Relaxed structures from a DFT study of an N dangling bond (backed by two Si and one Ga) near the interface of Si3N4 on the polar faces of GaN

They can include metastable forms and reference structures, such as a clean host or a free molecule. Learned potentials proposed many of the starting structures, and made any amorphous part.

A reaction's end (Ga75H23N146Si50), relaxed in r2SCAN:
294
Lattice="11.4786 0 0 -0.4415 11.4701 0 -0.2932 -0.2245 23.9293" pbc="T T T"
H 7.218 10.308 0.02
N 10.16 1.228 0.441
N 0.034 6.626 0.544
N 9.186 4.401 0.688
N 1.685 0.43 0.829
N 6.99 1.964 0.787
N 3.839 2.71 0.842
N 0.764 3.563 0.837
N 6.132 4.979 0.767
N 2.165 8.855 0.826
N 10.536 9.633 0.776
N 4.303 11.087 0.783
N 3.057 5.775 0.854
N 8.301 7.353 0.923
N 5.26 8.076 0.888
N 7.411 10.403 1.006
Ga 8.732 2.498 1.253
Ga 10.131 7.838 1.347
Ga 9.227 10.968 1.312
Ga 0.403 1.675 1.359
Ga 5.692 3.169 1.412
Ga 10.951 4.871 1.421
Ga 4.749 6.261 1.416
Ga 1.786 7.028 1.365
Ga 0.838 10.181 1.381
Ga 6.527 0.276 1.452
Ga 3.369 0.897 1.456
Ga 2.585 4.087 1.465
Ga 7.845 5.559 1.462
Ga 3.914 9.335 1.492
Ga 6.993 8.613 1.555
N 0.349 1.744 3.329
N 8.786 2.508 3.263
N 10.96 4.834 3.337
N 1.687 7.091 3.345
N 10.097 7.846 3.305
N 9.21 10.939 3.287
N 6.524 0.201 3.398
N 3.467 0.949 3.401
N 5.649 3.262 3.367
N 2.565 4.007 3.404
N 7.867 5.55 3.378
N 4.807 6.32 3.383
N 3.902 9.365 3.407
N 0.806 10.124 3.352
N 6.991 8.614 3.456
Ga 1.673 0.452 3.984
Ga 10.082 1.24 3.981
Ga 7.004 1.998 3.965
Ga 3.894 2.737 4.025
Ga 0.798 3.512 3.993
Ga 9.203 4.269 3.981
Ga 6.093 5.032 4.022
Ga 3.017 5.811 3.987
Ga -0.057 6.605 4.011
Ga 8.339 7.337 4.013
Ga 2.114 8.864 4.017
Ga 10.521 9.649 3.967
Ga 7.444 10.429 4.001
Ga 5.219 8.087 4.061
Ga 4.335 11.158 4.056
N 1.674 0.464 5.948
N 10.077 1.232 5.936
N 6.995 1.991 5.931
N 0.8 3.52 5.944
N 9.201 4.278 5.929
N 3.01 5.816 5.948
N 10.509 9.651 5.922
N 7.433 10.418 5.947
N 3.891 2.751 5.971
N 6.099 5.037 5.961
N -0.073 6.588 5.954
N 8.321 7.347 5.95
N 5.209 8.104 5.994
N 2.117 8.882 5.96
N 4.33 11.161 5.995
Ga 6.545 0.212 6.604
Ga 3.435 0.972 6.613
Ga 0.362 1.74 6.607
Ga 8.751 2.494 6.588
Ga 5.661 3.247 6.595
Ga 2.568 4.033 6.596
Ga 10.967 4.795 6.581
Ga 7.869 5.554 6.561
Ga 4.772 6.308 6.606
Ga 1.701 7.099 6.599
Ga 10.085 7.876 6.581
Ga 6.986 8.634 6.58
Ga 3.874 9.378 6.623
Ga 0.792 10.156 6.607
Ga 9.194 10.922 6.59
N 8.745 2.5 8.539
N 5.654 3.242 8.544
N 10.976 4.8 8.531
N 7.86 5.562 8.498
N 1.704 7.112 8.544
N 10.08 7.888 8.521
N 6.973 8.639 8.525
N 9.179 10.93 8.533
N 6.529 0.201 8.561
N 3.436 0.98 8.557
N 0.365 1.749 8.567
N 2.571 4.038 8.55
N 4.775 6.301 8.554
N 3.859 9.368 8.563
N 0.784 10.161 8.563
Ga 9.192 4.3 9.122
Ga -0.066 6.607 9.117
Ga 8.304 7.354 9.101
Ga 1.684 0.463 9.242
Ga 10.077 1.226 9.2
Ga 6.98 1.981 9.194
Ga 3.882 2.758 9.214
Ga 0.826 3.527 9.218
Ga 6.109 5.021 9.158
Ga 2.998 5.819 9.206
Ga 5.207 8.1 9.153
Ga 10.496 9.684 9.223
Ga 7.431 10.413 9.206
Ga 4.299 11.154 9.185
Ga 2.089 8.897 9.256
N 8.303 7.36 11.03
N 10.071 1.243 11.137
N 9.192 4.34 11.052
N 6.126 4.987 11.114
N -0.066 6.637 11.053
N 5.21 8.07 11.093
N 4.258 11.111 11.117
N 1.695 0.49 11.176
N 6.987 1.965 11.164
N 3.885 2.776 11.168
N 0.833 3.57 11.201
N 2.991 5.84 11.157
N 2.056 8.917 11.229
N 10.441 9.7 11.173
N 7.416 10.409 11.168
Ga 10.961 4.867 11.622
Ga 10.067 7.894 11.584
Ga 6.46 0.159 11.736
Ga 8.778 2.549 11.699
Ga 7.858 5.607 11.698
Ga 4.788 6.267 11.714
Ga 6.975 8.61 11.69
Ga 0.359 1.749 11.822
Ga 5.654 3.211 11.772
Ga 1.664 7.111 11.817
Ga 3.871 9.312 11.77
Ga 3.444 0.971 11.851
Ga 2.6 4.075 11.917
Ga 0.731 10.258 12.04
Ga 9.137 11.014 11.962
H -0.24 10.896 13.199
H 3.601 1.094 13.421
H 0.293 1.737 13.365
N 6.067 -0.012 13.569
N 8.984 2.938 13.552
N 10.819 5.206 13.582
N 8.165 5.789 13.619
N 5.061 6.069 13.609
N 10.051 7.837 13.619
N 7.004 8.267 13.592
N 2.961 4.274 13.806
N 1.456 7.101 13.77
N 4.12 8.622 13.773
N 9.003 -0.008 13.879
N 5.587 3.112 13.881
H 10.269 8.801 13.883
H 0.017 4.532 13.984
H 6.564 3.362 14.083
Si 9.181 4.544 14.087
H 4.31 9.57 14.136
N 1.783 9.752 14.089
Si 8.369 7.396 14.164
Si 5.525 7.578 14.209
Si -0.114 6.756 14.3
H 0.459 2.687 14.424
Si 4.573 4.625 14.361
Si 2.478 8.282 14.548
Si 5.669 1.322 14.613
Si 8.889 1.617 14.645
Si 7.002 11.164 14.571
H 9.874 10.565 15.133
N 0.566 3.399 15.164
Si 1.005 10.57 15.242
N 7.302 1.361 15.291
Si 2.193 3.895 15.275
N 1.553 0.771 15.537
N 10.729 10.609 15.707
N 9.224 4.32 15.754
N 8.524 7.896 15.841
N 4.691 0.465 15.931
N 10.135 1.799 15.898
N 3.38 2.732 15.861
N 5.745 7.619 15.926
N 6.613 10.169 15.912
N -0.365 6.77 16.026
N 4.724 4.823 16.094
Si 10.622 3.433 16.173
N 2.852 7.961 16.239
Si -0.032 0.84 16.314
Si 3.066 1.167 16.293
H 9.083 5.11 16.368
N 1.97 5.234 16.42
Si 7.064 8.601 16.441
Si 9.828 7.564 16.916
Si 4.434 7.897 16.942
N 1.309 10.008 16.922
Si 5.305 10.855 16.911
Si 4.559 3.334 16.991
H 6.451 2.061 17.073
Si 3.473 5.388 17.215
Si 0.521 5.717 17.179
Si -0.309 10.178 17.375
N 4.28 9.562 17.53
N 11.08 4.184 17.619
Si 2.546 9.135 17.611
N 5.725 2.361 17.731
H 6.829 6.022 17.836
N 2.616 1.344 17.935
N -0.117 0.304 18.013
N 10.313 8.902 17.953
N 9.409 6.417 18.094
N 4.126 6.664 18.135
N 6.879 0.109 18.178
N 3.518 3.993 18.21
N 7.116 8.756 18.156
H 2.139 0.578 18.385
H 8.776 2.108 18.606
N 0.617 6.729 18.601
Si 7.936 5.968 18.802
Si 2.692 2.724 18.944
Si 7.389 10.35 18.888
N 9.654 2.182 19.116
Si 10.072 3.864 19.061
Si 5.936 1.261 19.155
N 8.369 4.406 19.346
N 2.131 8.827 19.346
Si 10.376 0.672 19.437
Si 10.58 6.488 19.386
N 8.999 10.657 19.508
Si 6.52 8.113 19.727
Si 10.115 9.276 19.668
Si 4.305 6.253 19.85
N 4.992 -0.08 19.954
N 1.312 3.012 19.967
Si 1.624 7.248 19.956
N 3.825 2.286 20.131
N 10.941 4.954 20.082
N 5.45 4.879 20.186
N 7.512 6.844 20.249
N 2.583 5.842 20.283
N 9.911 7.749 20.327
N 4.916 7.911 20.291
N 6.658 9.742 20.322
N 6.417 2.451 20.382
Si 7.129 4.017 20.449
N 2.157 0.302 20.51
Si 1.14 4.635 20.623
N -0.012 9.875 20.595
Si 1.739 10.045 20.591
Si 3.792 0.725 20.802
Si 4.913 3.346 20.77
Si 4.797 9.724 20.812
N 11.003 0.924 21.139
Si 1.146 1.584 21.059
H -0.367 10.693 21.108
Si 8.704 7.352 21.48
H 0.178 8.218 21.53
N 0.717 7.353 21.569
N 3.153 9.863 21.684
Si 7.273 10.084 21.925
N 8.375 0.274 22.143
N 7.373 4.289 22.183
N 0.783 4.817 22.328
N 8.221 8.735 22.319
N 4.526 3.625 22.422
N 9.556 6.011 22.365
N 5.544 10.14 22.409
H 7.572 0.815 22.488
N 4.088 0.929 22.477
Si 9.81 1.25 22.51
N 1.684 2.29 22.54
N 10.128 3.023 22.519
H 5.505 6.111 22.565
Si -0.153 6.225 22.66
Si 8.976 4.384 22.845
Si 5.793 4.714 22.95
Si 0.387 3.341 23.048
Si 4.062 10.819 22.967
Si 3.436 2.395 23.053
H 1.932 8.628 23.734
H 10.169 9.39 23.685
H 7.952 7.28 23.842
H 5.002 7.903 23.797

A reaction's end (Ga75H23N146Si50), relaxed in r2SCAN:
294
Lattice="11.4786 0 0 -0.4415 11.4701 0 -0.2932 -0.2245 23.9293" pbc="T T T"
H 7.242 10.305 0.022
N 10.159 1.23 0.447
N 0.031 6.628 0.545
N 9.181 4.402 0.688
N 1.685 0.432 0.839
N 6.992 1.965 0.795
N 3.838 2.713 0.84
N 0.76 3.565 0.838
N 6.13 4.98 0.763
N 2.167 8.857 0.827
N 10.538 9.635 0.78
N 4.302 11.092 0.783
N 3.057 5.776 0.86
N 8.302 7.355 0.926
N 5.264 8.079 0.89
N 7.416 10.405 1.011
Ga 8.736 2.498 1.252
Ga 10.133 7.84 1.345
Ga 9.231 10.972 1.316
Ga 6.528 0.274 1.447
Ga 0.402 1.678 1.359
Ga 5.691 3.171 1.406
Ga 10.949 4.874 1.418
Ga 4.752 6.262 1.409
Ga 1.784 7.03 1.36
Ga 0.841 10.183 1.382
Ga 3.371 0.901 1.454
Ga 2.582 4.087 1.462
Ga 7.844 5.561 1.457
Ga 3.916 9.338 1.489
Ga 6.997 8.615 1.556
N 0.356 1.743 3.335
N 8.796 2.505 3.268
N 10.967 4.834 3.337
N 1.693 7.092 3.345
N 10.105 7.849 3.306
N 9.22 10.939 3.295
N 6.533 0.199 3.4
N 3.474 0.949 3.403
N 5.655 3.262 3.366
N 2.571 4.004 3.404
N 7.874 5.551 3.377
N 4.816 6.319 3.379
N 3.91 9.365 3.408
N 0.815 10.124 3.357
N 7.002 8.614 3.459
Ga 1.681 0.452 3.984
Ga 10.091 1.238 3.988
Ga 7.012 1.998 3.958
Ga 3.902 2.735 4.023
Ga 0.803 3.511 3.994
Ga 9.209 4.269 3.978
Ga 6.101 5.031 4.017
Ga 3.025 5.81 3.977
Ga -0.051 6.605 4.009
Ga 8.351 7.336 4.011
Ga 2.122 8.863 4.016
Ga 10.531 9.648 3.971
Ga 7.456 10.429 4.003
Ga 5.229 8.085 4.054
Ga 4.344 11.159 4.053
N 7.009 1.99 5.929
N 0.811 3.514 5.949
N 9.214 4.277 5.928
N 3.025 5.811 5.94
N 10.529 9.65 5.931
N 1.689 0.46 5.956
N 10.094 1.227 5.952
N 3.905 2.745 5.973
N 6.115 5.035 5.958
N -0.064 6.587 5.953
N 8.343 7.346 5.951
N 5.228 8.099 5.987
N 2.132 8.878 5.964
N 7.455 10.417 5.955
N 4.344 11.162 5.996
Ga 6.56 0.211 6.596
Ga 3.447 0.968 6.617
Ga 0.381 1.735 6.617
Ga 8.764 2.495 6.584
Ga 5.675 3.246 6.59
Ga 2.582 4.029 6.588
Ga 10.978 4.794 6.579
Ga 7.885 5.555 6.56
Ga 4.786 6.303 6.596
Ga 1.714 7.089 6.588
Ga 10.103 7.878 6.591
Ga 7.005 8.627 6.572
Ga 3.896 9.374 6.609
Ga 0.811 10.153 6.614
Ga 9.216 10.915 6.605
N 8.762 2.499 8.538
N 5.67 3.24 8.541
N 2.589 4.028 8.543
N 10.989 4.801 8.528
N 7.882 5.567 8.497
N 4.793 6.294 8.543
N 1.72 7.093 8.53
N 10.109 7.902 8.537
N 7 8.63 8.516
N 3.895 9.361 8.548
N 6.549 0.198 8.558
N 3.448 0.971 8.573
N 0.392 1.736 8.592
N 0.821 10.152 8.584
N 9.216 10.914 8.566
Ga 9.207 4.304 9.126
Ga -0.052 6.606 9.132
Ga 8.336 7.356 9.117
Ga 5.238 8.087 9.139
Ga 10.09 1.232 9.19
Ga 6.995 1.982 9.188
Ga 3.899 2.756 9.211
Ga 0.84 3.536 9.208
Ga 6.131 5.021 9.155
Ga 3.019 5.808 9.195
Ga 2.137 8.863 9.219
Ga 7.444 10.4 9.182
Ga 4.32 11.145 9.174
Ga 1.709 0.446 9.274
Ga 10.547 9.674 9.267
N 8.345 7.376 11.032
N 10.079 1.25 11.14
N 9.202 4.341 11.052
N 6.146 4.988 11.107
N 3.015 5.814 11.14
N -0.054 6.642 11.052
N 5.251 8.053 11.076
N 4.277 11.098 11.111
N 6.997 1.962 11.157
N 3.897 2.764 11.167
N 0.845 3.575 11.187
N 2.153 8.836 11.178
N 7.429 10.398 11.153
N 1.716 0.439 11.261
N 10.555 9.727 11.275
Ga 10.963 4.88 11.646
Ga 6.476 0.159 11.719
Ga 8.777 2.566 11.704
Ga 7.875 5.624 11.717
Ga 4.805 6.257 11.705
Ga 10.094 7.897 11.722
Ga 7.003 8.589 11.704
Ga 0.377 1.778 11.783
Ga 5.67 3.221 11.774
Ga 1.679 7.054 11.818
Ga 3.937 9.285 11.755
Ga 9.136 10.995 11.837
Ga 3.491 0.971 11.859
Ga 2.611 4.067 11.917
Ga 0.932 10.105 11.996
H 0.293 1.785 13.332
H 0.041 0.149 13.386
H 3.76 1.129 13.444
H 10.883 10.894 13.416
N 6.081 -0.006 13.548
N 8.935 2.945 13.557
N 10.796 5.195 13.584
N 8.09 5.778 13.634
N 5.015 6.097 13.601
N 10.005 7.824 13.625
N 6.988 8.278 13.593
N 1.409 7.114 13.742
N 4.066 8.671 13.747
N 2.943 4.272 13.798
N 8.986 -0.009 13.95
N 5.568 3.133 13.859
H -0.012 4.532 14.005
N 1.578 9.793 13.983
H 6.54 3.375 14.089
Si 9.151 4.568 14.085
H 4.265 9.609 14.131
Si 8.408 7.422 14.15
Si 5.502 7.603 14.197
Si -0.213 6.834 14.266
Si 4.551 4.644 14.353
H 0.442 2.677 14.455
Si 2.392 8.321 14.491
H 9.262 10.951 14.506
Si 5.567 1.324 14.574
Si 6.93 11.175 14.626
Si 8.811 1.709 14.723
N 0.547 3.401 15.173
N 7.225 1.375 15.286
Si 2.17 3.902 15.271
Si 0.892 10.569 15.278
N 1.497 0.786 15.506
N 10.664 10.608 15.728
N 3.358 2.723 15.844
N 9.201 4.319 15.752
N 4.636 0.44 15.907
N 10.088 1.821 15.912
N 5.699 7.635 15.909
N 8.475 7.864 15.858
N 6.573 10.165 15.93
N -0.387 6.784 16.018
N 4.702 4.817 16.086
Si 10.608 3.447 16.183
N 2.81 8.026 16.18
Si -0.121 0.78 16.299
Si 3.001 1.162 16.279
H 9.041 5.109 16.364
N 1.952 5.249 16.403
Si 7.039 8.582 16.445
Si 9.808 7.583 16.906
Si 4.382 7.911 16.907
N 1.301 10.024 16.924
Si 5.26 10.852 16.925
Si 4.529 3.324 16.979
H 6.412 2.043 17.061
Si 3.447 5.382 17.206
Si 0.498 5.742 17.158
Si -0.35 10.186 17.339
N 4.253 9.558 17.544
N 11.066 4.199 17.622
Si 2.519 9.149 17.618
N 5.687 2.344 17.719
H 6.81 6.036 17.84
N 2.581 1.343 17.928
N -0.143 0.31 18.028
N 10.313 8.899 17.967
N 9.396 6.428 18.092
N 4.07 6.682 18.108
N 6.852 0.108 18.177
N 3.492 3.987 18.198
N 7.089 8.757 18.158
H 2.044 0.599 18.348
N 0.606 6.732 18.596
H 8.727 2.129 18.686
Si 7.925 5.981 18.797
Si 2.664 2.72 18.938
Si 7.37 10.35 18.887
N 9.637 2.194 19.135
Si 10.058 3.875 19.06
Si 5.911 1.262 19.152
N 8.351 4.415 19.338
Si 10.357 0.674 19.436
Si 10.565 6.501 19.378
N 2.109 8.834 19.35
N 8.976 10.659 19.518
Si 6.501 8.114 19.724
Si 10.107 9.282 19.665
Si 4.277 6.264 19.831
N 4.973 -0.077 19.955
N 1.291 3.015 19.969
Si 1.605 7.253 19.951
N 3.806 2.29 20.124
N 10.924 4.966 20.084
N 5.427 4.889 20.17
N 2.566 5.846 20.278
N 7.496 6.849 20.252
N 9.898 7.755 20.332
N 4.894 7.912 20.28
N 6.637 9.743 20.323
N 6.397 2.462 20.369
Si 7.112 4.027 20.439
N 2.14 0.306 20.514
Si 1.121 4.641 20.617
N -0.029 9.876 20.616
Si 1.717 10.051 20.595
Si 3.773 0.73 20.799
Si 4.892 3.356 20.756
Si 4.779 9.725 20.81
N 10.987 0.924 21.148
Si 1.128 1.586 21.06
H -0.386 10.692 21.13
Si 8.69 7.358 21.478
H 0.168 8.223 21.531
N 0.706 7.357 21.571
N 3.137 9.866 21.687
Si 7.258 10.085 21.922
N 8.362 0.276 22.154
N 7.361 4.292 22.177
N 0.772 4.821 22.326
N 8.202 8.735 22.326
N 4.515 3.629 22.415
N 9.543 6.016 22.37
N 5.529 10.139 22.41
H 7.561 0.815 22.506
N 4.077 0.932 22.475
Si 9.801 1.251 22.507
N 1.674 2.293 22.541
N 10.118 3.026 22.524
H 5.494 6.114 22.562
Si -0.165 6.229 22.653
Si 8.967 4.387 22.84
Si 5.785 4.717 22.942
Si 3.426 2.399 23.048
Si 0.378 3.344 23.046
Si 4.05 10.822 22.963
H 1.933 8.632 23.734
H 10.173 9.396 23.688
H 7.954 7.287 23.844
H 5.009 7.911 23.799

A reaction's end (Ga75H23N146Si50), relaxed in r2SCAN:
294
Lattice="11.4786 0 0 -0.4415 11.4701 0 -0.2932 -0.2245 23.9293" pbc="T T T"
H 7.242 10.307 0.022
N 10.158 1.23 0.447
N 0.03 6.628 0.545
N 9.18 4.402 0.687
N 1.684 0.432 0.838
N 6.991 1.965 0.795
N 3.837 2.713 0.839
N 0.76 3.565 0.838
N 6.13 4.98 0.762
N 2.166 8.857 0.826
N 10.537 9.635 0.78
N 4.301 11.091 0.783
N 3.056 5.776 0.86
N 8.302 7.355 0.925
N 5.263 8.079 0.889
N 7.416 10.405 1.011
Ga 8.736 2.498 1.252
Ga 10.132 7.84 1.344
Ga 9.231 10.972 1.316
Ga 6.527 0.274 1.447
Ga 0.402 1.678 1.359
Ga 5.69 3.171 1.406
Ga 10.948 4.874 1.418
Ga 4.751 6.262 1.409
Ga 1.783 7.03 1.36
Ga 0.84 10.182 1.382
Ga 3.37 0.901 1.453
Ga 2.582 4.086 1.462
Ga 7.843 5.56 1.457
Ga 3.915 9.338 1.489
Ga 6.996 8.615 1.555
N 0.355 1.742 3.335
N 8.795 2.505 3.268
N 10.966 4.833 3.337
N 1.693 7.092 3.345
N 10.105 7.848 3.306
N 9.22 10.939 3.295
N 6.532 0.198 3.4
N 3.473 0.949 3.402
N 5.654 3.261 3.366
N 2.57 4.004 3.404
N 7.873 5.55 3.377
N 4.815 6.319 3.379
N 3.909 9.365 3.408
N 0.814 10.124 3.356
N 7.001 8.614 3.459
Ga 1.681 0.451 3.984
Ga 10.091 1.238 3.988
Ga 7.012 1.998 3.958
Ga 3.901 2.735 4.023
Ga 0.803 3.511 3.993
Ga 9.209 4.268 3.978
Ga 6.101 5.031 4.016
Ga 3.025 5.81 3.976
Ga -0.052 6.604 4.008
Ga 8.35 7.336 4.011
Ga 2.121 8.863 4.016
Ga 10.53 9.648 3.971
Ga 7.455 10.429 4.003
Ga 5.229 8.084 4.053
Ga 4.343 11.158 4.052
N 7.008 1.989 5.929
N 0.81 3.514 5.949
N 9.213 4.276 5.928
N 3.024 5.811 5.94
N 10.529 9.65 5.931
N 1.688 0.46 5.956
N 10.093 1.226 5.952
N 3.904 2.744 5.972
N 6.115 5.035 5.958
N -0.064 6.586 5.953
N 8.342 7.345 5.951
N 5.227 8.098 5.987
N 2.131 8.878 5.964
N 7.454 10.416 5.955
N 4.343 11.162 5.996
Ga 6.56 0.211 6.596
Ga 3.447 0.968 6.617
Ga 0.38 1.734 6.617
Ga 8.764 2.495 6.583
Ga 5.675 3.246 6.59
Ga 2.582 4.029 6.588
Ga 10.978 4.794 6.579
Ga 7.884 5.555 6.56
Ga 4.785 6.303 6.596
Ga 1.713 7.088 6.587
Ga 10.102 7.878 6.591
Ga 7.005 8.627 6.572
Ga 3.895 9.373 6.608
Ga 0.81 10.153 6.614
Ga 9.216 10.914 6.605
N 8.761 2.499 8.537
N 5.67 3.24 8.541
N 2.588 4.028 8.542
N 10.988 4.8 8.527
N 7.881 5.566 8.497
N 4.793 6.294 8.543
N 1.72 7.092 8.53
N 10.108 7.902 8.537
N 6.999 8.63 8.516
N 3.895 9.36 8.548
N 6.548 0.198 8.557
N 3.447 0.971 8.572
N 0.392 1.736 8.591
N 0.82 10.151 8.584
N 9.216 10.914 8.565
Ga 9.207 4.304 9.126
Ga -0.052 6.606 9.131
Ga 8.336 7.355 9.116
Ga 5.237 8.087 9.139
Ga 10.09 1.231 9.19
Ga 6.995 1.981 9.188
Ga 3.899 2.756 9.211
Ga 0.84 3.536 9.208
Ga 6.131 5.02 9.155
Ga 3.018 5.807 9.194
Ga 2.137 8.862 9.218
Ga 7.443 10.4 9.182
Ga 4.319 11.145 9.174
Ga 1.709 0.446 9.274
Ga 10.547 9.673 9.266
N 8.345 7.376 11.032
N 10.078 1.249 11.139
N 9.202 4.34 11.051
N 6.146 4.987 11.106
N 3.014 5.813 11.14
N -0.054 6.642 11.051
N 5.251 8.053 11.075
N 4.277 11.098 11.111
N 6.997 1.962 11.156
N 3.897 2.763 11.167
N 0.845 3.575 11.186
N 2.152 8.835 11.177
N 7.428 10.398 11.152
N 1.716 0.439 11.261
N 10.555 9.727 11.275
Ga 10.963 4.879 11.646
Ga 6.476 0.159 11.719
Ga 8.777 2.565 11.703
Ga 7.874 5.624 11.717
Ga 4.804 6.257 11.704
Ga 10.094 7.896 11.722
Ga 7.003 8.588 11.703
Ga 0.377 1.778 11.782
Ga 5.67 3.221 11.774
Ga 1.679 7.054 11.817
Ga 3.937 9.285 11.755
Ga 9.135 10.995 11.837
Ga 3.491 0.971 11.859
Ga 2.611 4.067 11.916
Ga 0.932 10.105 11.996
H 0.293 1.785 13.331
H 0.043 0.15 13.387
H 3.76 1.128 13.444
H 10.884 10.895 13.417
N 6.08 -0.007 13.547
N 8.935 2.944 13.557
N 10.796 5.194 13.583
N 8.09 5.777 13.634
N 5.015 6.096 13.601
N 10.005 7.823 13.624
N 6.987 8.278 13.593
N 1.409 7.113 13.741
N 4.065 8.671 13.747
N 2.943 4.272 13.798
N 8.986 -0.009 13.949
N 5.568 3.133 13.859
H -0.012 4.532 14.004
N 1.578 9.792 13.982
H 6.539 3.375 14.089
Si 9.151 4.567 14.084
Si 8.408 7.422 14.15
H 4.265 9.608 14.13
Si 5.501 7.602 14.196
Si -0.213 6.833 14.266
Si 4.551 4.644 14.353
H 0.441 2.677 14.454
Si 2.392 8.321 14.49
H 9.262 10.95 14.506
Si 5.567 1.324 14.573
Si 6.929 11.174 14.626
Si 8.81 1.709 14.723
N 0.546 3.401 15.173
N 7.225 1.375 15.286
Si 2.17 3.902 15.27
Si 0.892 10.569 15.278
N 1.497 0.786 15.505
N 10.664 10.608 15.728
N 3.358 2.722 15.844
N 9.201 4.319 15.751
N 4.636 0.439 15.907
N 10.087 1.821 15.912
N 5.699 7.634 15.909
N 8.475 7.863 15.858
N 6.573 10.164 15.929
N -0.387 6.784 16.018
N 4.702 4.817 16.085
Si 10.608 3.446 16.183
N 2.81 8.025 16.179
Si -0.121 0.779 16.299
Si 3 1.161 16.279
H 9.041 5.108 16.364
N 1.952 5.248 16.403
Si 7.039 8.582 16.444
Si 9.808 7.583 16.905
Si 4.381 7.911 16.906
N 1.301 10.023 16.923
Si 5.26 10.852 16.924
Si 4.529 3.324 16.979
H 6.412 2.043 17.061
Si 3.447 5.382 17.206
Si 0.498 5.741 17.158
Si -0.35 10.185 17.339
N 4.253 9.558 17.544
N 11.066 4.198 17.622
Si 2.519 9.148 17.618
N 5.687 2.344 17.719
H 6.81 6.035 17.839
N 2.581 1.343 17.928
N -0.143 0.31 18.028
N 10.313 8.899 17.967
N 9.395 6.428 18.092
N 4.07 6.682 18.107
N 6.852 0.108 18.177
N 3.491 3.987 18.198
N 7.089 8.757 18.157
H 2.042 0.6 18.347
N 0.605 6.732 18.596
H 8.726 2.128 18.686
Si 7.925 5.981 18.796
Si 2.664 2.719 18.937
Si 7.37 10.349 18.886
N 9.637 2.193 19.134
Si 10.058 3.874 19.059
Si 5.91 1.262 19.152
N 8.351 4.415 19.338
N 2.108 8.834 19.35
Si 10.357 0.674 19.436
Si 10.564 6.501 19.377
N 8.975 10.659 19.517
Si 6.501 8.114 19.723
Si 10.106 9.282 19.664
Si 4.277 6.264 19.831
N 4.973 -0.078 19.955
N 1.291 3.014 19.968
Si 1.605 7.253 19.951
N 3.806 2.289 20.123
N 10.923 4.966 20.083
N 5.427 4.889 20.17
N 2.566 5.845 20.278
N 7.496 6.848 20.251
N 9.898 7.754 20.331
N 4.894 7.911 20.279
N 6.636 9.743 20.322
N 6.397 2.462 20.369
Si 7.112 4.026 20.438
N 2.139 0.306 20.514
Si 1.121 4.641 20.617
N -0.03 9.875 20.616
Si 1.717 10.05 20.595
Si 3.772 0.73 20.799
Si 4.892 3.355 20.756
Si 4.779 9.725 20.809
N 10.987 0.923 21.148
Si 1.128 1.586 21.06
H -0.387 10.692 21.129
Si 8.69 7.358 21.478
H 0.167 8.222 21.53
N 0.706 7.356 21.57
N 3.137 9.866 21.686
Si 7.258 10.084 21.921
N 8.362 0.275 22.153
N 7.361 4.291 22.176
N 0.772 4.82 22.326
N 8.201 8.735 22.325
N 4.514 3.629 22.414
N 9.543 6.015 22.37
N 5.529 10.139 22.41
H 7.561 0.812 22.509
N 4.076 0.932 22.475
Si 9.801 1.251 22.507
N 1.673 2.292 22.541
N 10.118 3.025 22.524
H 5.494 6.114 22.562
Si -0.165 6.228 22.653
Si 8.966 4.387 22.84
Si 5.784 4.716 22.942
Si 3.426 2.399 23.048
Si 0.378 3.344 23.046
Si 4.05 10.821 22.963
H 1.932 8.632 23.734
H 10.172 9.396 23.688
H 7.953 7.286 23.844
H 5.008 7.911 23.799
